Relaxed surfaces of CaDyLuWTa2N6 (C2221)

Miller indices refer to the conventional cell with roughly a = 9.3 Å, b = 5.4 Å, c = 11.1 Å. A slab's termination, or an adsorbate's site, needn't be the most stable one. Unless it was free, the lattice is the bulk crystal's, which may come from another functional.

A (001) slab (4 Ca, 4 Dy, 4 Lu, 24 N, 8 Ta and 4 W atoms), relaxed in r2SCAN:
48
Lattice="5.3964 0 0 0 9.337 0 0 0 26.3993" pbc="T T F"
Ca 5.329 0.015 7.783
Dy 5.336 6.229 7.913
Lu 5.353 3.099 7.985
N 0.885 1.573 9.15
N 0.869 4.66 9.143
N 0.886 7.772 9.143
N 3.65 3.124 9.236
N 3.636 6.214 9.235
N 3.592 0.002 9.257
W 1.815 0.001 10.391
Ta 1.855 3.118 10.404
Ta 1.845 6.218 10.397
Ta 4.473 1.529 10.458
W 4.458 4.67 10.475
Ta 4.471 7.805 10.45
N 0.95 1.558 11.693
N 3.582 3.083 11.742
N 0.887 4.692 11.701
N 3.617 6.232 11.738
N 0.908 7.753 11.69
N 3.538 0.02 11.753
Ca 0.011 -0.001 13.172
Lu 2.689 1.56 13.235
Dy 0.017 3.107 13.17
Ca 2.687 4.668 13.227
Lu 0.009 6.228 13.165
Dy 2.681 7.776 13.229
N 4.556 4.689 14.647
N 1.811 0.023 14.698
N 4.478 1.564 14.661
N 1.791 3.085 14.71
N 1.748 6.227 14.706
N 4.512 7.752 14.658
W 3.637 0.001 15.924
Ta 3.624 3.137 15.949
Ta 3.622 6.197 15.941
Ta 0.854 1.55 16.002
W 0.883 4.669 16.008
Ta 0.844 7.787 15.995
N 4.503 4.671 17.143
N 4.459 1.545 17.164
N 1.813 6.241 17.25
N 4.444 7.792 17.163
N 1.812 3.104 17.256
N 1.829 9.329 17.257
Lu 2.742 7.767 18.415
Dy 2.759 1.56 18.486
Ca 2.766 4.684 18.616

A (001) slab (2 Ca, 2 Dy, 2 Lu, 12 N, 4 Ta and 2 W atoms), relaxed in r2SCAN with the first 12 atoms held:
24
Lattice="5.3922 0 0 -2.6918 4.6722 0 0 0 24.9214" pbc="T T F"
Ta 3.604 0.001 10.435
W 0.895 1.548 10.435
Ta -1.798 3.123 10.435
N -0.89 1.589 11.719
N 1.769 3.104 11.722
N -0.869 4.65 11.719
Ca 0 0 13.2
Dy 2.698 1.557 13.2
Lu 0.003 3.115 13.2
N 0.894 1.59 14.678
N -1.763 3.104 14.681
N 0.879 4.65 14.681
Ca 5.391 0 5.482
Dy 0 3.112 7.797
Lu 2.694 1.554 7.858
N 1.813 0.013 9.153
N 4.476 1.568 9.152
N 1.794 3.083 9.158
Ta 1.73 0.009 16.107
Ta 4.445 1.511 16.111
W 1.777 3.124 16.052
N 0.759 1.623 17.071
N 3.395 3.082 17.053
N 0.739 4.565 17.078

A (310) slab (8 Ca, 8 Dy, 8 Lu, 48 N, 16 Ta and 8 W atoms), relaxed in r2SCAN:
96
Lattice="9.3444 0 0 0 11.0593 0 0 0 27.0333" pbc="T T F"
Ta 3.148 2.77 7.961
W 6.23 2.768 8.022
Ta 9.283 2.76 7.977
N 1.573 1.48 8.542
N 4.677 1.444 8.608
N 7.785 1.443 8.576
N 1.593 4.06 8.562
N 4.632 4.087 8.616
N 7.802 4.076 8.567
Ca 0.023 5.696 9.22
Ca 0.004 10.891 9.221
Lu 6.24 0.026 9.447
Dy 6.23 5.567 9.374
Dy 3.118 11.006 9.412
Lu 3.11 5.526 9.481
W 1.535 2.762 10.423
Ta 4.664 2.765 10.44
N 1.624 6.989 10.415
N 4.63 6.986 10.373
N 7.768 6.971 10.427
N 1.598 9.598 10.446
N 4.686 9.602 10.375
N 7.736 9.62 10.396
Ta 7.837 2.769 10.45
N 3.086 1.453 11.246
N 6.258 1.471 11.235
N 3.108 4.055 11.242
N 6.278 4.079 11.243
Ta 6.221 8.305 11.246
N 0.024 1.465 11.287
N 9.323 4.064 11.289
Ta 0.01 8.293 11.254
W 3.131 8.285 11.275
Lu 1.556 0.026 12.139
Lu 7.798 5.519 12.133
Ca 4.681 0.016 12.179
Dy 7.807 0.015 12.162
Dy 1.549 5.5 12.164
Ca 4.687 5.514 12.179
N 6.273 7.024 13.024
N 9.33 7.017 13.015
N 0.033 9.57 13.013
N 3.089 9.565 13.031
Ta 0.005 2.764 13.117
Ta 3.135 2.76 13.098
W 6.227 2.769 13.105
N 3.108 7.01 13.077
N 6.252 9.577 13.068
Ta 1.554 8.289 13.935
Ta 4.685 8.294 13.916
W 7.807 8.299 13.929
N 1.581 1.48 13.956
N 4.704 1.487 14.019
N 7.761 1.494 14.009
N 1.6 4.035 14.003
N 4.656 4.041 14.021
N 7.782 4.048 13.966
Ca 0.009 5.546 14.854
Dy 6.227 5.544 14.871
Lu 3.133 5.555 14.894
Ca 0.003 11.043 14.854
Dy 3.141 11.029 14.869
Lu 6.236 11.049 14.901
N 4.665 6.995 15.747
N 4.711 9.594 15.744
W 1.558 2.755 15.758
Ta 4.68 2.763 15.779
Ta 7.813 2.776 15.788
N 1.603 6.983 15.787
N 7.776 7.001 15.798
N 1.581 9.584 15.792
N 7.756 9.609 15.791
N 6.266 1.442 16.606
N 3.065 1.459 16.618
N 3.092 4.068 16.587
N 6.298 4.09 16.637
Ta 0.025 8.294 16.593
W 3.154 8.292 16.61
Ta 6.197 8.299 16.583
N 0.059 1.457 16.66
N 0.003 4.072 16.659
Dy 1.571 5.476 17.621
Lu 7.794 5.556 17.586
Lu 1.58 11.055 17.552
Dy 7.804 0.038 17.66
Ca 4.667 0.167 17.814
Ca 4.686 5.361 17.813
N 0.013 6.973 18.425
N 0.057 9.617 18.417
N 3.116 7.01 18.492
N 6.249 6.973 18.457
N 3.096 9.59 18.471
N 6.232 9.606 18.466
W 7.804 8.297 19.011
Ta 1.541 8.299 19.072
Ta 4.751 8.29 19.056

A (010) slab (8 Ca, 8 Dy, 8 Lu, 48 N, 16 Ta and 8 W atoms), relaxed in r2SCAN:
96
Lattice="9.337 0 0 0 11.0593 0 0 0 27.0428" pbc="T T F"
Ta 1.614 8.288 7.957
W 4.669 8.294 8.042
Ta 7.723 8.301 7.957
N 0.019 6.991 8.575
N 3.079 6.975 8.593
N 6.231 6.988 8.579
N 3.106 9.601 8.579
N 6.258 9.614 8.593
N 9.318 9.598 8.575
Ca 4.681 0.171 9.191
Ca 4.656 5.359 9.191
Dy 1.558 0.045 9.406
Dy 7.779 5.485 9.406
Lu 1.558 5.542 9.474
Lu 7.779 11.047 9.474
N 9.31 1.436 10.363
N 3.114 1.461 10.441
N 6.257 1.459 10.411
N 0.027 4.094 10.363
N 3.08 4.07 10.411
N 6.223 4.069 10.441
W 0 8.294 10.417
Ta 3.128 8.299 10.449
Ta 6.209 8.29 10.449
N 1.57 7.004 11.241
N 7.744 6.982 11.247
N 1.593 9.607 11.247
N 7.767 9.585 11.241
Ta 1.553 2.776 11.255
W 4.669 2.765 11.267
Ta 7.784 2.754 11.255
N 4.691 6.996 11.298
N 4.646 9.593 11.298
Lu 6.212 5.54 12.141
Lu 3.125 11.049 12.141
Dy 3.13 5.547 12.165
Ca 9.333 5.545 12.186
Ca 0.004 11.044 12.186
Dy 6.207 11.042 12.165
N 1.593 1.496 13.032
N 4.646 1.483 13.028
N 4.691 4.046 13.028
N 7.744 4.033 13.032
N 7.767 1.484 13.075
N 1.57 4.046 13.075
Ta 1.551 8.299 13.101
W 4.669 8.294 13.13
Ta 7.786 8.29 13.101
W 0 2.765 13.913
Ta 3.118 2.769 13.942
Ta 6.219 2.76 13.942
N 0.023 7.013 14.015
N 3.076 7.026 14.011
N 6.239 7.014 13.968
N 3.098 9.575 13.968
N 6.261 9.563 14.011
N 9.314 9.576 14.015
Dy 1.538 0.017 14.878
Ca 4.673 0.015 14.857
Lu 7.793 0.011 14.901
Lu 1.544 5.519 14.901
Ca 4.665 5.514 14.857
Dy 7.799 5.512 14.878
N 9.314 1.467 15.745
N 0.023 4.063 15.745
N 3.099 1.475 15.802
N 6.261 1.452 15.796
N 3.076 4.078 15.796
N 6.238 4.055 15.802
W 0 8.294 15.776
Ta 3.116 8.305 15.787
Ta 6.221 8.284 15.787
Ta 1.54 2.769 16.594
W 4.669 2.765 16.626
Ta 7.797 2.761 16.594
N 1.555 6.99 16.601
N 7.749 6.989 16.632
N 1.588 9.6 16.632
N 7.782 9.599 16.601
N 4.695 6.966 16.68
N 4.642 9.623 16.68
Lu 3.111 0.012 17.569
Lu 6.226 5.517 17.569
Dy 3.111 5.575 17.637
Dy 6.226 11.014 17.637
Ca 9.324 5.7 17.852
Ca 0.013 10.889 17.852
N 1.589 1.445 18.45
N 7.748 4.085 18.45
N 4.65 1.461 18.468
N 7.775 1.458 18.464
N 1.562 4.071 18.464
N 4.687 4.069 18.468
W 0 2.765 19
Ta 3.055 2.758 19.086
Ta 6.282 2.771 19.086

A (100) slab (6 Ca, 6 Dy, 6 Lu, 36 N, 12 Ta and 6 W atoms), relaxed in r2SCAN:
72
Lattice="5.3964 0 0 0 11.0593 0 0 0 29.3466" pbc="T T F"
Ca 0.056 0 7.383
N 1.869 9.473 7.781
N 3.914 1.663 7.872
W 3.391 8.408 8.016
Dy 2.616 5.495 8.95
Lu 2.758 0.196 9.064
N 4.459 7.035 9.213
Ta 4.753 2.593 9.308
N 0.919 4.06 9.345
Ta 0.867 8.364 9.322
N 4.486 9.629 9.26
N 0.93 1.37 9.38
N 3.587 4.066 10.588
Lu 5.344 5.554 10.626
N 3.64 1.499 10.743
N 1.772 6.969 10.67
Ta 1.808 2.794 10.833
Ta 3.574 8.308 10.839
N 1.801 9.561 10.803
Dy 0.011 10.959 10.826
Ca 2.706 0.002 12.335
W 4.507 2.768 12.343
N 0.883 4.043 12.303
Ca 2.687 5.527 12.259
N 4.502 6.992 12.309
N 0.893 1.477 12.382
W 0.894 8.269 12.365
N 4.495 9.556 12.415
Dy 5.391 5.517 13.847
N 3.636 1.472 13.91
Ta 1.823 2.757 13.89
N 3.595 4.047 13.906
N 1.797 6.993 13.918
Ta 3.573 8.282 13.906
N 1.764 9.568 13.918
Lu 0.003 11.053 13.929
N 0.901 1.463 15.428
Ta 4.521 2.752 15.44
N 0.934 4.038 15.429
Lu 2.695 5.524 15.418
N 4.459 7.002 15.436
N 4.5 9.577 15.44
Ta 0.876 8.286 15.456
Dy 2.704 11.046 15.5
N 3.6 4.026 16.931
N 3.593 1.462 17.038
W 1.804 2.739 16.981
Ca 5.389 5.532 17.012
N 1.805 7.007 16.965
W 3.588 8.298 17.004
N 1.815 9.573 17.044
Ca 0.011 11.056 17.088
Ta 4.521 2.778 18.507
N 0.897 4.031 18.543
Dy 2.687 5.43 18.521
Ta 0.89 8.323 18.514
N 4.455 7.028 18.603
Lu 2.751 0.024 18.721
N 0.926 1.439 18.676
N 4.508 9.596 18.758
Ta 1.831 2.835 20.025
N 1.768 6.899 19.967
Ta 3.342 8.122 20.038
N 1.779 9.589 20.001
N 3.636 1.505 20.133
N 3.609 4.099 20.087
Lu 5.337 5.726 20.283
Dy 0.082 11.024 20.397
W 4.704 2.878 21.331
N 4.181 7.192 21.475
N 0.829 3.943 21.566
Ca 2.642 5.53 21.963

A (312) slab (10 Ca, 10 Dy, 10 Lu, 60 N, 20 Ta and 10 W atoms), relaxed in r2SCAN with the first 39 atoms held:
120
Lattice="9.3444 0 0 -0.0049 12.3038 0 0 0 27.9035" pbc="T T F"
N 6.244 7.023 11.716
Ta 1.553 5.485 11.935
Ta 4.676 5.49 11.923
W 7.8 5.484 11.936
N 3.111 0.505 12.468
N 6.268 0.485 12.501
N 9.329 0.477 12.517
N 1.595 3.545 12.978
N 7.782 3.531 13.013
N 4.656 3.555 12.963
Ta 3.126 10.852 13.544
W 6.224 10.853 13.543
Ta 0.004 10.846 13.555
N 1.572 9.317 13.764
N 4.698 9.292 13.814
N 7.759 9.297 13.797
Dy 1.565 1.426 13.951
Ca 4.679 1.425 13.952
Lu 7.795 1.426 13.951
Ca 0.005 7.578 13.951
Dy 3.12 7.578 13.951
Lu 6.234 7.578 13.951
N 1.574 5.842 14.139
N 4.7 5.863 14.087
N 7.761 5.856 14.104
Ta 0.006 4.309 14.347
W 3.13 4.302 14.36
Ta 6.228 4.303 14.359
N 1.593 11.607 14.924
N 4.654 11.6 14.94
N 7.78 11.627 14.891
N 3.112 2.349 15.436
N 6.27 2.363 15.401
N 9.331 2.373 15.387
W 1.554 9.671 15.966
Ta 4.679 9.665 15.979
Ta 7.801 9.671 15.967
N 3.089 8.116 16.22
N 6.247 8.135 16.187
N 9.293 2.521 7.866
N 7.698 5.91 8.375
N 1.747 5.967 8.395
Dy 1.553 3.781 8.766
Ca 4.695 3.858 8.773
Ca 9.334 9.961 8.797
Ta 3.196 0.835 8.933
Ta 9.339 0.918 8.89
Lu 7.815 3.827 8.896
N 1.595 11.749 8.86
N 4.686 11.656 8.91
N 7.719 11.74 8.863
W 6.169 0.82 8.996
Dy 3.109 9.894 8.965
Lu 6.237 9.957 9.052
N 4.701 8.167 9.171
N 7.741 8.323 9.346
N 1.55 8.31 9.366
Ta 9.318 6.66 9.493
W 3.009 6.635 9.602
Ta 6.307 6.7 9.564
N 1.596 1.679 10.102
N 7.774 1.658 10.122
N 4.631 1.688 10.166
N 9.339 4.731 10.44
N 3.108 4.727 10.537
N 6.246 4.752 10.514
W 1.541 12.015 11.147
Ta 4.663 11.999 11.178
Ta 7.812 12.006 11.169
N 0.024 10.483 11.335
N 3.083 10.475 11.293
N 6.25 10.492 11.301
Ca 0.009 2.668 11.513
Lu 3.109 2.687 11.479
Dy 6.234 2.68 11.484
Lu 1.544 8.8 11.506
Ca 4.671 8.757 11.496
Dy 7.818 8.782 11.527
N 0.024 7.033 11.648
N 3.095 7.042 11.707
N 0.035 8.124 16.254
Ca 0.016 0.181 16.39
Lu 3.113 0.157 16.433
Dy 6.24 0.181 16.408
Lu 1.553 6.352 16.389
Ca 4.681 6.399 16.407
Dy 7.827 6.377 16.388
N 0.031 4.671 16.567
N 3.089 4.676 16.597
N 6.255 4.668 16.612
Ta 1.547 3.14 16.741
W 7.816 3.146 16.75
Ta 4.681 3.158 16.724
N 3.116 10.427 17.38
N 6.253 10.408 17.373
N 0.01 10.424 17.466
N 4.668 1.164 17.742
N 1.596 1.171 17.785
N 7.78 1.188 17.797
Ta 3.059 8.464 18.327
W 6.35 8.515 18.32
Ta 0.049 8.5 18.413
N 1.588 6.842 18.511
N 7.773 6.835 18.59
N 4.707 6.992 18.733
W 3.192 2.042 18.915
Dy 3.131 5.224 18.935
Lu 6.256 5.235 18.859
Ta 0 1.928 19.011
Ta 6.159 2.011 18.973
N 7.741 3.422 19.024
N 4.711 3.504 18.995
Lu 7.814 11.351 19.019
N 1.626 3.395 19.051
Ca 0.008 5.195 19.103
Ca 4.691 11.291 19.126
Dy 1.556 11.37 19.134
N 1.663 9.206 19.53
N 7.609 9.236 19.509
N 9.286 0.333 20.046

A (101) slab (6 Ca, 6 Dy, 6 Lu, 36 N, 12 Ta and 6 W atoms), relaxed in r2SCAN:
72
Lattice="5.3964 0 0 0 14.4737 0 0 0 26.0424" pbc="T T F"
Ca 5.245 0.228 7.478
N 3.884 4.916 7.997
N 4.262 12.25 7.997
Ta 4.598 3.221 8.492
N 3.483 1.179 8.594
Dy 5.366 6.525 8.603
N 4.642 8.599 8.643
Ta 3.614 10.456 8.562
Lu 2.721 13.569 8.904
N 0.939 3.919 9.127
N 1.831 11.182 9.139
W 1.748 2.047 9.566
N 0.874 0.117 9.731
W 0.959 9.354 9.657
Lu 2.69 5.298 9.818
N 1.792 7.381 9.808
Dy 0.047 12.469 9.97
N 3.606 3.143 10.266
N 4.485 10.409 10.386
Ta 4.494 1.096 10.629
Ta 3.58 8.35 10.653
N 4.483 6.416 10.862
N 3.582 13.613 10.947
Ca 0.013 4.337 11.244
Ca 2.679 11.509 11.337
N 0.88 2.05 11.492
N 1.786 9.296 11.56
Ta 1.778 0.08 11.828
Ta 0.896 7.323 11.835
N 1.857 5.404 12.136
N 0.827 12.585 12.214
Dy 2.698 3.275 12.374
Lu 5.387 10.452 12.455
N 3.624 1.086 12.62
N 4.488 8.315 12.649
W 3.611 6.338 13.021
W 4.471 13.575 13.021
N 4.488 4.36 13.393
N 3.624 11.589 13.422
Lu 5.387 2.224 13.587
Dy 2.698 9.401 13.668
N 0.827 0.09 13.828
N 1.857 7.271 13.906
Ta 0.896 5.352 14.207
Ta 1.778 12.595 14.215
N 1.786 3.379 14.482
N 0.88 10.626 14.55
Ca 2.679 1.167 14.706
Ca 0.013 8.338 14.799
N 3.582 13.536 15.095
N 4.483 6.26 15.18
Ta 3.58 4.326 15.39
Ta 4.494 11.58 15.414
N 4.485 2.266 15.657
N 3.606 9.532 15.776
Dy 0.047 0.206 16.073
N 1.792 5.294 16.234
Lu 2.69 7.378 16.225
N 0.874 12.558 16.312
W 0.959 3.322 16.386
W 1.748 10.628 16.476
N 1.831 1.493 16.903
N 0.939 8.757 16.915
Lu 2.721 13.58 17.138
N 4.642 4.076 17.4
Dy 5.366 6.15 17.439
N 3.483 11.496 17.448
Ta 3.614 2.219 17.481
Ta 4.598 9.454 17.55
N 4.262 0.425 18.046
N 3.884 7.759 18.045
Ca 5.245 12.447 18.564
